Relaxed structures: NaPbCoH6

In NaPbCoH6, every Co atom was replaced by Mn or Rh. Each began in the structure of NaPbCoH6, and the atoms and the lattice relaxed within its symmetry.

NaPbCoH6 (F-43m), relaxed in r2SCAN (VASP):
{"group": "F-43m", "cell": {"a": 7.2}, "sites": [["Co", "4c", 0.25, 0.25, 0.25], ["H", "24g", 0.036, 0.25, 0.25], ["Na", "4a", 0, 0, 0], ["Pb", "4b", 0, 0, 0.5]]}

NaPbCoH6 (F-43m), relaxed in AM05 (Quantum ESPRESSO):
{"group": "F-43m", "cell": {"a": 7.181}, "sites": [["Co", "4c", 0.25, 0.25, 0.25], ["H", "24g", 0.0356, 0.25, 0.25], ["Na", "4a", 0, 0, 0], ["Pb", "4b", 0, 0, 0.5]]}

NaPbCoH6 (F-43m), relaxed in BEEF-vdW (VASP):
{"group": "F-43m", "cell": {"a": 7.306}, "sites": [["Co", "4c", 0.25, 0.25, 0.25], ["H", "24g", 0.0363, 0.25, 0.25], ["Na", "4a", 0, 0, 0], ["Pb", "4b", 0, 0, 0.5]]}

NaPbCoH6 (F-43m), relaxed in WC (SIESTA):
{"group": "F-43m", "cell": {"a": 7.177}, "sites": [["Co", "4c", 0.25, 0.25, 0.25], ["H", "24g", 0.035, 0.25, 0.25], ["Na", "4a", 0, 0, 0], ["Pb", "4b", 0, 0, 0.5]]}

NaPbMnH6 (F-43m), spin-polarized, relaxed in PBEsol (GPAW):
{"group": "F-43m", "cell": {"a": 7.165}, "sites": [["H", "24g", 0.0209, 0.25, 0.25], ["Mn", "4c", 0.25, 0.25, 0.25], ["Na", "4a", 0, 0, 0], ["Pb", "4b", 0, 0, 0.5]]}

NaPbMnH6 (F-43m), spin-polarized, relaxed in AM05 (Quantum ESPRESSO):
{"group": "F-43m", "cell": {"a": 7.204}, "sites": [["H", "24g", 0.0224, 0.25, 0.25], ["Mn", "4c", 0.25, 0.25, 0.25], ["Na", "4a", 0, 0, 0], ["Pb", "4b", 0, 0, 0.5]]}

NaPbMnH6 (F-43m), spin-polarized, relaxed in BEEF-vdW (VASP):
{"group": "F-43m", "cell": {"a": 7.384}, "sites": [["H", "24g", 0.0259, 0.25, 0.25], ["Mn", "4c", 0.25, 0.25, 0.25], ["Na", "4a", 0, 0, 0], ["Pb", "4b", 0, 0, 0.5]]}

NaPbMnH6 (F-43m), spin-polarized, relaxed in WC (SIESTA):
{"group": "F-43m", "cell": {"a": 7.213}, "sites": [["H", "24g", 0.0227, 0.25, 0.25], ["Mn", "4c", 0.25, 0.25, 0.25], ["Na", "4a", 0, 0, 0], ["Pb", "4b", 0, 0, 0.5]]}

NaPbRhH6 (F-43m), relaxed in PBEsol (GPAW):
{"group": "F-43m", "cell": {"a": 7.327}, "sites": [["H", "24g", 0.0229, 0.25, 0.25], ["Na", "4a", 0, 0, 0], ["Pb", "4b", 0, 0, 0.5], ["Rh", "4c", 0.25, 0.25, 0.25]]}

NaPbRhH6 (F-43m), relaxed in AM05 (Quantum ESPRESSO):
{"group": "F-43m", "cell": {"a": 7.364}, "sites": [["H", "24g", 0.0241, 0.25, 0.25], ["Na", "4a", 0, 0, 0], ["Pb", "4b", 0, 0, 0.5], ["Rh", "4c", 0.25, 0.25, 0.25]]}

NaPbRhH6 (F-43m), relaxed in BEEF-vdW (VASP):
{"group": "F-43m", "cell": {"a": 7.486}, "sites": [["H", "24g", 0.0256, 0.25, 0.25], ["Na", "4a", 0, 0, 0], ["Pb", "4b", 0, 0, 0.5], ["Rh", "4c", 0.25, 0.25, 0.25]]}

NaPbRhH6 (F-43m), relaxed in SCAN (GPAW):
{"group": "F-43m", "cell": {"a": 7.372}, "sites": [["H", "24g", 0.0254, 0.25, 0.25], ["Na", "4a", 0, 0, 0], ["Pb", "4b", 0, 0, 0.5], ["Rh", "4c", 0.25, 0.25, 0.25]]}

NaPbRhH6 (F-43m), relaxed in WC (SIESTA):
{"group": "F-43m", "cell": {"a": 7.356}, "sites": [["H", "24g", 0.0229, 0.25, 0.25], ["Na", "4a", 0, 0, 0], ["Pb", "4b", 0, 0, 0.5], ["Rh", "4c", 0.25, 0.25, 0.25]]}
